Relaxed structures from a DFT study of SiH3(NiPr2) adsorbed on fluorinated wurtzite ZnO(10-10), with 11.9 F per nm²

They can include metastable forms and reference structures, such as a clean host or a free molecule. Learned potentials proposed many of the starting structures, and made any amorphous part.

A slab (C6F32H17NO48SiZn64), relaxed in r2SCAN+rVV10 with the first 72 atoms held:
169
Lattice="12.9027 0 0 0 10.3924 0 0 0 34" pbc="T T F"
F 0.228 5.084 5
F 6.679 5.086 5.002
F 0.231 10.291 5
F 6.679 10.28 5.001
F 3.348 4.795 5.56
F 9.8 4.792 5.567
F 3.35 9.99 5.565
F 9.803 9.985 5.575
Zn 5.143 0.086 6.165
Zn 11.598 0.092 6.163
Zn 5.142 5.278 6.165
Zn 11.596 5.282 6.166
Zn 1.609 5.006 6.352
Zn 8.059 5.004 6.354
Zn 1.609 10.204 6.354
Zn 8.057 10.197 6.355
O 4.894 1.881 6.752
O 11.345 1.885 6.753
O 4.891 7.072 6.755
O 11.343 7.074 6.755
F 1.657 1.815 6.924
F 8.106 1.809 6.923
F 1.655 7.01 6.924
F 8.105 7.008 6.924
Zn 6.365 2.623 7.646
Zn 12.816 2.628 7.646
O 0.067 4.546 7.565
O 6.515 4.541 7.564
Zn 6.362 7.818 7.645
Zn 12.815 7.821 7.645
O 0.065 9.74 7.562
O 6.511 9.736 7.564
Zn 3.394 2.386 7.68
Zn 9.843 2.387 7.68
Zn 3.392 7.582 7.68
Zn 9.842 7.583 7.68
F 2.96 4.326 7.984
F 9.396 4.321 7.989
F 2.952 9.521 7.987
F 9.393 9.515 7.994
Zn 0.012 5.168 9.414
Zn 6.463 5.165 9.413
Zn 0.011 10.362 9.412
Zn 6.462 10.361 9.413
O 0.015 1.943 9.505
O 6.466 1.941 9.506
O 0.015 7.141 9.506
O 6.466 7.138 9.506
O 3.229 1.921 9.574
O 9.68 1.92 9.573
O 3.228 7.118 9.574
O 9.68 7.115 9.574
Zn 3.212 5.186 9.766
Zn 9.664 5.185 9.766
Zn 3.213 10.382 9.767
Zn 9.664 10.382 9.767
Zn 1.595 2.583 10.441
Zn 4.875 2.57 10.447
Zn 8.046 2.583 10.441
Zn 11.327 2.569 10.447
Zn 1.595 7.781 10.441
Zn 4.876 7.765 10.447
Zn 8.047 7.78 10.441
Zn 11.326 7.766 10.447
O 1.552 4.545 10.519
O 4.884 4.542 10.481
O 8.002 4.544 10.52
O 11.336 4.541 10.481
O 1.551 9.742 10.519
O 4.884 9.737 10.481
O 8.002 9.741 10.52
O 11.336 9.738 10.481
O 1.633 1.949 12.274
O 4.913 1.954 12.314
O 8.027 1.965 12.313
Zn 11.338 5.174 12.346
O 1.545 7.143 12.309
O 4.875 7.141 12.341
O 11.325 7.143 12.344
O 8.006 7.153 12.313
Zn 4.889 10.38 12.346
Zn 8.007 0 12.375
O 11.363 1.957 12.355
Zn 1.554 5.182 12.381
Zn 4.878 5.163 12.351
Zn 8.021 5.187 12.38
Zn 1.552 10.387 12.387
Zn 11.355 10.364 12.352
Zn 3.203 7.809 13.046
Zn 3.246 2.571 13.111
Zn 9.685 2.575 13.092
Zn 9.661 7.818 13.063
O 3.21 4.525 13.229
O 9.686 4.524 13.248
O 3.228 9.744 13.225
O 9.675 9.756 13.221
O 6.45 4.551 13.33
O 6.447 9.742 13.332
O 12.899 9.724 13.326
Zn 0.077 2.566 13.367
Zn 6.466 2.575 13.391
O 12.883 4.538 13.359
Zn 0.008 7.771 13.416
Zn 6.453 7.772 13.401
F 2.962 6.967 14.84
F 3.589 1.795 14.905
F 9.403 1.788 14.909
F 9.413 6.957 14.852
O 0.639 1.805 15.013
Zn 3.345 5.01 15.113
Zn 9.823 4.98 15.118
Zn 3.376 10.19 15.121
Zn 9.84 10.244 15.116
Zn 6.32 0.026 15.186
Zn 12.826 0.094 15.211
O 6.488 1.945 15.23
Zn 6.306 5.238 15.176
Zn 12.759 5.182 15.204
O 0.053 7.113 15.254
O 6.494 7.157 15.254
F 8.068 4.475 15.898
F 1.685 9.556 15.904
F 8.102 9.643 15.883
F 1.615 4.517 15.975
O 11.349 9.687 16.003
O 4.832 4.511 16.07
O 4.863 9.662 16.094
O 11.257 4.724 16.257
Zn 8.037 7.644 16.429
Zn 1.482 2.491 16.532
Zn 7.905 2.467 16.455
Zn 4.965 2.654 16.52
Zn 1.591 7.597 16.453
Zn 11.573 7.879 16.547
Zn 5.109 7.862 16.645
F 3.319 7.356 17.292
F 9.774 7.547 17.271
F 3.171 2.349 17.365
F 9.542 2.459 17.425
F 12.839 2.477 17.711
Zn 11.177 3.534 17.722
F 6.468 2.514 17.786
F 6.666 7.654 17.819
F 0.177 7.753 17.805
H 0.228 5.094 18.079
H 8.847 4.663 18.319
H 9.709 6.063 18.975
C 0.478 5.066 19.142
C 9.109 5.195 19.238
H 1.09 4.185 19.335
H 1.07 5.957 19.347
H 8.829 2.432 19.535
N 11.206 3.913 19.748
H 8.175 5.561 19.668
H 11.552 5.981 19.713
H 11.219 1.249 19.782
C 12.131 5.102 20.006
C 9.793 4.254 20.217
H 0.404 2.365 20.36
C 8.925 3.023 20.444
Si 11.841 2.387 20.483
H 7.925 3.357 20.72
H 9.912 4.769 21.177
H 9.289 2.388 21.251
C 12.515 5.24 21.476
H 0.118 6.196 21.618
H 0.31 4.456 21.78
H 11.49 2.36 21.924
H 11.656 5.216 22.146

A slab (C6F32H17NO48SiZn64), relaxed in r2SCAN+rVV10 with the first 72 atoms held:
169
Lattice="12.9027 0 0 0 10.3924 0 0 0 34" pbc="T T F"
F 0.228 5.084 5
F 6.679 5.086 5.002
F 0.231 10.291 5
F 6.679 10.28 5.001
F 3.348 4.795 5.56
F 9.8 4.792 5.567
F 3.35 9.99 5.565
F 9.803 9.985 5.575
Zn 5.143 0.086 6.165
Zn 11.598 0.092 6.163
Zn 5.142 5.278 6.165
Zn 11.596 5.282 6.166
Zn 1.609 5.006 6.352
Zn 8.059 5.004 6.354
Zn 1.609 10.204 6.354
Zn 8.057 10.197 6.355
O 4.894 1.881 6.752
O 11.345 1.885 6.753
O 4.891 7.072 6.755
O 11.343 7.074 6.755
F 1.657 1.815 6.924
F 8.106 1.809 6.923
F 1.655 7.01 6.924
F 8.105 7.008 6.924
Zn 6.365 2.623 7.646
Zn 12.816 2.628 7.646
O 0.067 4.546 7.565
O 6.515 4.541 7.564
Zn 6.362 7.818 7.645
Zn 12.815 7.821 7.645
O 0.065 9.74 7.562
O 6.511 9.736 7.564
Zn 3.394 2.386 7.68
Zn 9.843 2.387 7.68
Zn 3.392 7.582 7.68
Zn 9.842 7.583 7.68
F 2.96 4.326 7.984
F 9.396 4.321 7.989
F 2.952 9.521 7.987
F 9.393 9.515 7.994
Zn 0.012 5.168 9.414
Zn 6.463 5.165 9.413
Zn 0.011 10.362 9.412
Zn 6.462 10.361 9.413
O 0.015 1.943 9.505
O 6.466 1.941 9.506
O 0.015 7.141 9.506
O 6.466 7.138 9.506
O 3.229 1.921 9.574
O 9.68 1.92 9.573
O 3.228 7.118 9.574
O 9.68 7.115 9.574
Zn 3.212 5.186 9.766
Zn 9.664 5.185 9.766
Zn 3.213 10.382 9.767
Zn 9.664 10.382 9.767
Zn 1.595 2.583 10.441
Zn 4.875 2.57 10.447
Zn 8.046 2.583 10.441
Zn 11.327 2.569 10.447
Zn 1.595 7.781 10.441
Zn 4.876 7.765 10.447
Zn 8.047 7.78 10.441
Zn 11.326 7.766 10.447
O 1.552 4.545 10.519
O 4.884 4.542 10.481
O 8.002 4.544 10.52
O 11.336 4.541 10.481
O 1.551 9.742 10.519
O 4.884 9.737 10.481
O 8.002 9.741 10.52
O 11.336 9.738 10.481
O 1.626 1.951 12.278
O 4.912 1.953 12.314
O 8.027 1.963 12.315
Zn 4.877 5.167 12.346
Zn 11.346 5.172 12.346
O 1.543 7.142 12.308
O 4.875 7.144 12.34
O 11.326 7.141 12.343
O 8.008 7.152 12.313
Zn 4.891 10.379 12.345
O 11.363 1.956 12.354
Zn 1.548 5.18 12.384
Zn 8.022 5.186 12.379
Zn 1.55 10.387 12.387
Zn 8.014 10.391 12.378
Zn 11.357 10.363 12.353
Zn 3.201 7.812 13.038
Zn 3.246 2.575 13.102
Zn 9.685 2.57 13.095
Zn 9.664 7.817 13.061
O 3.211 4.528 13.223
O 9.69 4.521 13.236
O 3.227 9.746 13.224
O 9.681 9.755 13.229
O 6.447 4.55 13.32
O 6.45 9.741 13.329
O 12.9 9.72 13.331
Zn 0.072 2.564 13.377
Zn 6.465 2.576 13.39
O 12.882 4.538 13.376
Zn 0.007 7.765 13.422
Zn 6.455 7.773 13.398
F 2.971 6.977 14.834
F 9.411 6.961 14.85
F 3.553 1.797 14.899
F 9.41 1.775 14.909
O 0.597 1.807 15.039
Zn 3.358 5.024 15.102
Zn 9.83 4.984 15.101
Zn 3.377 10.187 15.121
Zn 9.858 10.232 15.128
Zn 6.323 0.02 15.183
Zn 12.832 0.072 15.216
O 6.476 1.941 15.229
Zn 6.308 5.241 15.165
Zn 12.754 5.176 15.232
O 0.051 7.111 15.258
O 6.497 7.158 15.252
F 8.066 4.446 15.837
F 1.688 9.546 15.908
F 8.107 9.646 15.884
F 1.631 4.546 15.966
O 11.359 9.673 16.035
O 4.837 4.513 16.064
O 4.865 9.664 16.094
O 11.235 4.746 16.275
Zn 8.038 7.647 16.426
Zn 1.515 2.522 16.498
Zn 7.898 2.46 16.45
Zn 4.968 2.657 16.519
Zn 1.599 7.577 16.454
Zn 5.113 7.863 16.643
Zn 11.579 7.855 16.578
F 3.332 7.347 17.285
F 9.766 7.537 17.278
F 3.187 2.337 17.359
F 9.518 2.433 17.432
F 0.024 2.74 17.722
Zn 11.139 3.53 17.729
F 6.468 2.531 17.79
F 0.2 7.688 17.818
F 6.669 7.66 17.818
H 9.085 4.867 17.966
H 11.56 1.251 19.003
H 7.652 4.855 18.982
C 8.726 5.053 18.979
H 0.241 5.216 19.221
H 8.878 6.11 19.191
H 11.079 6.513 19.259
H 9.927 1.378 19.674
N 10.886 3.949 19.741
C 10.987 1.434 19.916
H 0.548 2.742 19.881
H 8.963 3.155 19.912
Si 11.864 5.454 19.914
C 9.398 4.152 20.006
H 11.215 0.623 20.609
C 11.385 2.759 20.555
C 12.886 2.789 20.81
H 12.095 5.796 21.339
H 0.243 1.914 21.407
H 0.296 3.667 21.378
C 9.113 4.695 21.402
H 10.885 2.837 21.524
H 8.033 4.735 21.547
H 9.492 5.714 21.511
H 9.53 4.084 22.203

A slab (C6F32H17NO48SiZn64), relaxed in r2SCAN+rVV10 with the first 72 atoms held:
169
Lattice="12.9027 0 0 0 10.3924 0 0 0 34" pbc="T T F"
F 0.228 5.084 5
F 6.679 5.086 5.002
F 0.231 10.291 5
F 6.679 10.28 5.001
F 3.348 4.795 5.56
F 9.8 4.792 5.567
F 3.35 9.99 5.565
F 9.803 9.985 5.575
Zn 5.143 0.086 6.165
Zn 11.598 0.092 6.163
Zn 5.142 5.278 6.165
Zn 11.596 5.282 6.166
Zn 1.609 5.006 6.352
Zn 8.059 5.004 6.354
Zn 1.609 10.204 6.354
Zn 8.057 10.197 6.355
O 4.894 1.881 6.752
O 11.345 1.885 6.753
O 4.891 7.072 6.755
O 11.343 7.074 6.755
F 1.657 1.815 6.924
F 8.106 1.809 6.923
F 1.655 7.01 6.924
F 8.105 7.008 6.924
Zn 6.365 2.623 7.646
Zn 12.816 2.628 7.646
O 0.067 4.546 7.565
O 6.515 4.541 7.564
Zn 6.362 7.818 7.645
Zn 12.815 7.821 7.645
O 0.065 9.74 7.562
O 6.511 9.736 7.564
Zn 3.394 2.386 7.68
Zn 9.843 2.387 7.68
Zn 3.392 7.582 7.68
Zn 9.842 7.583 7.68
F 2.96 4.326 7.984
F 9.396 4.321 7.989
F 2.952 9.521 7.987
F 9.393 9.515 7.994
Zn 0.012 5.168 9.414
Zn 6.463 5.165 9.413
Zn 0.011 10.362 9.412
Zn 6.462 10.361 9.413
O 0.015 1.943 9.505
O 6.466 1.941 9.506
O 0.015 7.141 9.506
O 6.466 7.138 9.506
O 3.229 1.921 9.574
O 9.68 1.92 9.573
O 3.228 7.118 9.574
O 9.68 7.115 9.574
Zn 3.212 5.186 9.766
Zn 9.664 5.185 9.766
Zn 3.213 10.382 9.767
Zn 9.664 10.382 9.767
Zn 1.595 2.583 10.441
Zn 4.875 2.57 10.447
Zn 8.046 2.583 10.441
Zn 11.327 2.569 10.447
Zn 1.595 7.781 10.441
Zn 4.876 7.765 10.447
Zn 8.047 7.78 10.441
Zn 11.326 7.766 10.447
O 1.552 4.545 10.519
O 4.884 4.542 10.481
O 8.002 4.544 10.52
O 11.336 4.541 10.481
O 1.551 9.742 10.519
O 4.884 9.737 10.481
O 8.002 9.741 10.52
O 11.336 9.738 10.481
O 4.874 1.949 12.345
O 7.997 1.949 12.309
O 11.329 1.947 12.342
O 1.558 1.957 12.316
Zn 11.344 5.184 12.346
O 8.081 7.146 12.277
O 1.578 7.161 12.315
O 11.364 7.151 12.314
Zn 4.888 10.371 12.345
Zn 11.328 10.362 12.349
Zn 1.558 5.196 12.375
Zn 4.904 5.169 12.352
Zn 8.004 5.191 12.386
O 4.91 7.154 12.356
Zn 1.57 10.383 12.381
Zn 8.006 10.38 12.379
Zn 9.656 2.615 13.042
Zn 3.211 2.62 13.07
Zn 3.233 7.772 13.099
Zn 9.697 7.77 13.107
O 9.681 4.549 13.223
O 3.224 4.56 13.224
O 3.236 9.722 13.242
O 9.661 9.723 13.227
O 6.448 4.53 13.328
O 12.901 4.545 13.332
O 12.899 9.746 13.322
Zn 0.005 2.576 13.404
Zn 6.46 2.576 13.415
Zn 0.015 7.771 13.392
Zn 6.525 7.766 13.369
O 6.435 9.739 13.357
F 9.409 1.774 14.835
F 2.978 1.762 14.866
F 2.958 6.993 14.924
F 10.024 6.99 14.902
O 7.059 7.017 15.03
Zn 9.837 4.99 15.119
Zn 3.387 5.053 15.117
Zn 3.377 10.165 15.118
Zn 9.794 10.211 15.111
Zn 12.754 0.044 15.167
Zn 12.779 5.217 15.189
Zn 6.374 5.29 15.208
O 0.033 7.136 15.229
Zn 6.311 10.381 15.203
O 6.503 1.921 15.255
O 0.056 1.959 15.257
F 1.609 9.651 15.85
F 1.656 4.436 15.889
F 8.139 4.369 15.895
O 4.894 4.503 16.013
F 8.069 9.722 15.981
O 11.321 4.46 16.094
O 11.281 9.707 16.063
O 4.814 9.894 16.243
Zn 1.602 2.437 16.441
Zn 8.049 2.409 16.447
Zn 5.122 2.692 16.543
Zn 1.438 7.669 16.467
Zn 7.937 7.693 16.53
Zn 11.406 7.849 16.514
Zn 11.572 2.662 16.648
F 9.776 2.16 17.284
F 3.341 2.332 17.297
F 9.623 7.535 17.361
F 3.053 7.676 17.466
Zn 4.738 8.694 17.712
F 0.224 2.446 17.822
F 6.639 2.595 17.797
F 6.426 7.732 17.759
F 12.895 7.71 17.787
H 2.466 0.07 18.125
H 6.766 10.116 18.177
H 4.838 0.985 18.907
C 6.701 10.386 19.232
H 5.088 6.775 19.337
H 7.316 0.88 19.373
Si 2.64 9.926 19.489
N 4.38 9.464 19.606
C 5.271 0.31 19.654
H 1.815 8.727 19.707
H 7.132 9.57 19.814
H 3.402 6.89 19.88
C 4.442 7.027 20.18
H 2.312 0.581 20.482
C 4.686 8.443 20.684
H 5.815 1.982 20.85
H 5.752 8.554 20.894
C 5.283 1.041 20.992
H 4.657 6.317 20.98
H 4.284 1.274 21.357
H 5.819 0.471 21.754
H 2.85 8.425 21.851
C 3.908 8.667 21.981
H 3.987 9.683 22.358
H 4.297 7.993 22.746

A slab (C6F32H17NO48SiZn64), relaxed in r2SCAN+rVV10 with the first 72 atoms held:
169
Lattice="12.9027 0 0 0 10.3924 0 0 0 34" pbc="T T F"
F 0.228 5.084 5
F 6.679 5.086 5.002
F 0.231 10.291 5
F 6.679 10.28 5.001
F 3.348 4.795 5.56
F 9.8 4.792 5.567
F 3.35 9.99 5.565
F 9.803 9.985 5.575
Zn 5.143 0.086 6.165
Zn 11.598 0.092 6.163
Zn 5.142 5.278 6.165
Zn 11.596 5.282 6.166
Zn 1.609 5.006 6.352
Zn 8.059 5.004 6.354
Zn 1.609 10.204 6.354
Zn 8.057 10.197 6.355
O 4.894 1.881 6.752
O 11.345 1.885 6.753
O 4.891 7.072 6.755
O 11.343 7.074 6.755
F 1.657 1.815 6.924
F 8.106 1.809 6.923
F 1.655 7.01 6.924
F 8.105 7.008 6.924
Zn 6.365 2.623 7.646
Zn 12.816 2.628 7.646
O 0.067 4.546 7.565
O 6.515 4.541 7.564
Zn 6.362 7.818 7.645
Zn 12.815 7.821 7.645
O 0.065 9.74 7.562
O 6.511 9.736 7.564
Zn 3.394 2.386 7.68
Zn 9.843 2.387 7.68
Zn 3.392 7.582 7.68
Zn 9.842 7.583 7.68
F 2.96 4.326 7.984
F 9.396 4.321 7.989
F 2.952 9.521 7.987
F 9.393 9.515 7.994
Zn 0.012 5.168 9.414
Zn 6.463 5.165 9.413
Zn 0.011 10.362 9.412
Zn 6.462 10.361 9.413
O 0.015 1.943 9.505
O 6.466 1.941 9.506
O 0.015 7.141 9.506
O 6.466 7.138 9.506
O 3.229 1.921 9.574
O 9.68 1.92 9.573
O 3.228 7.118 9.574
O 9.68 7.115 9.574
Zn 3.212 5.186 9.766
Zn 9.664 5.185 9.766
Zn 3.213 10.382 9.767
Zn 9.664 10.382 9.767
Zn 1.595 2.583 10.441
Zn 4.875 2.57 10.447
Zn 8.046 2.583 10.441
Zn 11.327 2.569 10.447
Zn 1.595 7.781 10.441
Zn 4.876 7.765 10.447
Zn 8.047 7.78 10.441
Zn 11.326 7.766 10.447
O 1.552 4.545 10.519
O 4.884 4.542 10.481
O 8.002 4.544 10.52
O 11.336 4.541 10.481
O 1.551 9.742 10.519
O 4.884 9.737 10.481
O 8.002 9.741 10.52
O 11.336 9.738 10.481
O 1.625 1.952 12.281
O 4.912 1.953 12.313
O 8.025 1.963 12.312
Zn 4.872 5.165 12.349
Zn 11.345 5.175 12.344
O 1.544 7.144 12.308
O 4.876 7.143 12.342
O 11.326 7.144 12.344
O 8.007 7.154 12.314
Zn 4.892 10.379 12.346
O 11.364 1.958 12.355
Zn 1.55 5.182 12.383
Zn 8.015 5.189 12.377
Zn 1.554 10.388 12.386
Zn 8.01 10.391 12.376
Zn 11.358 10.366 12.352
Zn 3.202 7.811 13.04
Zn 3.245 2.574 13.106
Zn 9.684 2.573 13.088
Zn 9.662 7.82 13.062
O 3.207 4.527 13.23
O 9.686 4.524 13.23
O 3.229 9.745 13.223
O 9.678 9.757 13.223
O 6.445 4.551 13.324
O -0.001 9.729 13.33
O 6.45 9.737 13.33
Zn 0.073 2.564 13.382
Zn 6.464 2.576 13.39
O 12.882 4.539 13.369
Zn 0.008 7.774 13.418
Zn 6.455 7.769 13.404
F 2.968 6.971 14.834
F 3.57 1.794 14.899
F 9.401 1.785 14.901
F 9.413 6.965 14.856
O 0.587 1.826 15.056
Zn 3.342 5.012 15.115
Zn 9.817 4.982 15.093
Zn 3.382 10.189 15.12
Zn 9.851 10.245 15.119
Zn 6.326 0.02 15.184
Zn 12.829 0.086 15.216
O 6.478 1.939 15.226
Zn 6.303 5.235 15.172
Zn 12.753 5.184 15.216
O 0.055 7.115 15.251
O 6.504 7.152 15.26
F 8.063 4.442 15.851
F 1.689 9.557 15.896
F 8.109 9.641 15.885
F 1.613 4.55 15.995
O 11.352 9.676 16.014
O 4.83 4.506 16.066
O 4.868 9.662 16.095
O 11.233 4.75 16.256
Zn 1.606 7.592 16.443
Zn 8.052 7.646 16.434
Zn 7.897 2.453 16.453
Zn 4.953 2.647 16.513
Zn 1.457 2.528 16.553
Zn 5.12 7.862 16.643
Zn 11.581 7.866 16.562
F 3.336 7.35 17.283
F 9.785 7.522 17.294
F 3.161 2.345 17.354
F 9.532 2.408 17.42
Zn 11.112 3.578 17.731
F 6.456 2.506 17.783
F 12.868 2.696 17.783
F 0.206 7.747 17.797
F 6.679 7.671 17.823
H 9.242 5.226 17.956
H 12.859 5.079 18.431
H 8.147 4.117 18.827
C 8.743 5.028 18.907
H 8.06 5.861 19.087
H 11.153 1.273 19.501
C 12.819 5.3 19.5
H 12.312 6.256 19.627
N 10.78 3.853 19.766
H 0.948 5.436 19.831
H 8.851 1.997 19.959
C 9.752 4.938 20.038
H 12.745 3.268 20.139
H 10.318 5.872 20.063
Si 10.28 2.194 20.257
C 12.169 4.184 20.304
H 8.325 3.922 21.323
C 9.011 4.77 21.363
H 8.404 5.66 21.538
H 10.511 2.005 21.71
C 12.215 4.529 21.788
H 11.738 5.489 21.99
H 0.359 4.617 22.084
H 9.674 4.643 22.215
H 11.756 3.766 22.414

A slab (C6F32H17NO48SiZn64), relaxed in r2SCAN+rVV10 with the first 72 atoms held:
169
Lattice="12.9027 0 0 0 10.3924 0 0 0 34" pbc="T T F"
F 0.228 5.084 5
F 6.679 5.086 5.002
F 0.231 10.291 5
F 6.679 10.28 5.001
F 3.348 4.795 5.56
F 9.8 4.792 5.567
F 3.35 9.99 5.565
F 9.803 9.985 5.575
Zn 5.143 0.086 6.165
Zn 11.598 0.092 6.163
Zn 5.142 5.278 6.165
Zn 11.596 5.282 6.166
Zn 1.609 5.006 6.352
Zn 8.059 5.004 6.354
Zn 1.609 10.204 6.354
Zn 8.057 10.197 6.355
O 4.894 1.881 6.752
O 11.345 1.885 6.753
O 4.891 7.072 6.755
O 11.343 7.074 6.755
F 1.657 1.815 6.924
F 8.106 1.809 6.923
F 1.655 7.01 6.924
F 8.105 7.008 6.924
Zn 6.365 2.623 7.646
Zn 12.816 2.628 7.646
O 0.067 4.546 7.565
O 6.515 4.541 7.564
Zn 6.362 7.818 7.645
Zn 12.815 7.821 7.645
O 0.065 9.74 7.562
O 6.511 9.736 7.564
Zn 3.394 2.386 7.68
Zn 9.843 2.387 7.68
Zn 3.392 7.582 7.68
Zn 9.842 7.583 7.68
F 2.96 4.326 7.984
F 9.396 4.321 7.989
F 2.952 9.521 7.987
F 9.393 9.515 7.994
Zn 0.012 5.168 9.414
Zn 6.463 5.165 9.413
Zn 0.011 10.362 9.412
Zn 6.462 10.361 9.413
O 0.015 1.943 9.505
O 6.466 1.941 9.506
O 0.015 7.141 9.506
O 6.466 7.138 9.506
O 3.229 1.921 9.574
O 9.68 1.92 9.573
O 3.228 7.118 9.574
O 9.68 7.115 9.574
Zn 3.212 5.186 9.766
Zn 9.664 5.185 9.766
Zn 3.213 10.382 9.767
Zn 9.664 10.382 9.767
Zn 1.595 2.583 10.441
Zn 4.875 2.57 10.447
Zn 8.046 2.583 10.441
Zn 11.327 2.569 10.447
Zn 1.595 7.781 10.441
Zn 4.876 7.765 10.447
Zn 8.047 7.78 10.441
Zn 11.326 7.766 10.447
O 1.552 4.545 10.519
O 4.884 4.542 10.481
O 8.002 4.544 10.52
O 11.336 4.541 10.481
O 1.551 9.742 10.519
O 4.884 9.737 10.481
O 8.002 9.741 10.52
O 11.336 9.738 10.481
O 1.549 1.956 12.316
O 4.888 1.962 12.349
O 8.003 1.968 12.312
O 11.341 1.956 12.345
Zn 11.366 5.177 12.343
O 1.55 7.147 12.306
O 4.896 7.149 12.345
O 8.003 7.17 12.311
O 11.343 7.151 12.339
Zn 4.904 10.38 12.343
Zn 11.347 10.376 12.345
Zn 8.017 0.005 12.378
Zn 1.579 5.181 12.384
Zn 4.894 5.17 12.351
Zn 8.021 5.207 12.362
Zn 1.565 10.384 12.377
Zn 9.669 2.612 13.048
Zn 3.213 7.793 13.047
Zn 9.673 7.81 13.043
Zn 3.208 2.578 13.085
O 3.241 4.519 13.229
O 9.685 4.551 13.194
O 3.241 9.731 13.193
O 9.68 9.745 13.217
O 0.01 4.525 13.322
O 6.467 4.551 13.319
O 12.9 9.747 13.327
Zn 0.015 2.558 13.441
Zn 6.467 2.581 13.423
Zn 0.018 7.776 13.418
Zn 6.466 7.807 13.406
O 6.455 9.776 13.354
F 9.427 1.757 14.837
F 2.958 6.919 14.818
F 9.43 6.984 14.838
F 2.945 1.708 14.869
Zn 3.406 4.966 15.131
Zn 9.843 5.035 15.074
Zn 6.414 5.294 15.138
Zn 3.381 10.161 15.098
Zn 9.853 10.192 15.114
Zn 12.814 0.033 15.193
Zn 6.326 0.053 15.221
Zn 12.813 5.188 15.179
O 0.04 7.106 15.244
O 0.037 1.953 15.306
O 6.518 1.974 15.282
O 6.549 7.207 15.26
F 1.639 9.44 15.7
F 1.661 4.406 15.857
F 8.127 4.43 15.857
F 8.109 9.677 15.913
O 11.297 4.53 16.063
O 4.943 4.63 16.075
O 4.851 9.665 16.082
O 11.335 9.658 16.06
Zn 8.097 2.434 16.448
Zn 1.604 7.524 16.441
Zn 8.058 7.675 16.486
Zn 1.595 2.387 16.562
Zn 11.566 2.738 16.637
Zn 11.578 7.846 16.608
Zn 5.123 7.853 16.633
Zn 5.223 2.836 16.653
F 3.413 2.562 17.247
F 9.812 2.188 17.278
F 3.347 7.321 17.252
F 9.783 7.431 17.279
H 1.729 0.761 17.431
F 6.75 2.613 17.829
F 0.209 7.633 17.795
F 6.657 7.748 17.827
F 0.172 2.82 17.852
H 2.198 9.183 18.573
H 4.467 0.097 18.746
Si 1.518 0.079 18.806
H 0.045 10.384 18.888
H 4.649 1.779 19.271
H 2.485 3.482 19.416
C 4.63 0.745 19.615
H 5.611 0.502 20.027
N 2.193 0.874 20.135
H 0.555 2.13 20.163
C 2.27 3.343 20.475
H 3.441 8.778 20.497
C 3.538 0.55 20.661
C 1.501 2.045 20.708
H 1.681 4.195 20.822
H 3.216 3.351 21.021
C 3.579 9.542 21.265
H 3.724 1.263 21.468
H 4.546 9.361 21.739
H 2.795 9.421 22.013
C 1.172 1.831 22.182
H 0.581 0.925 22.319
H 0.602 2.679 22.567
H 2.078 1.744 22.786
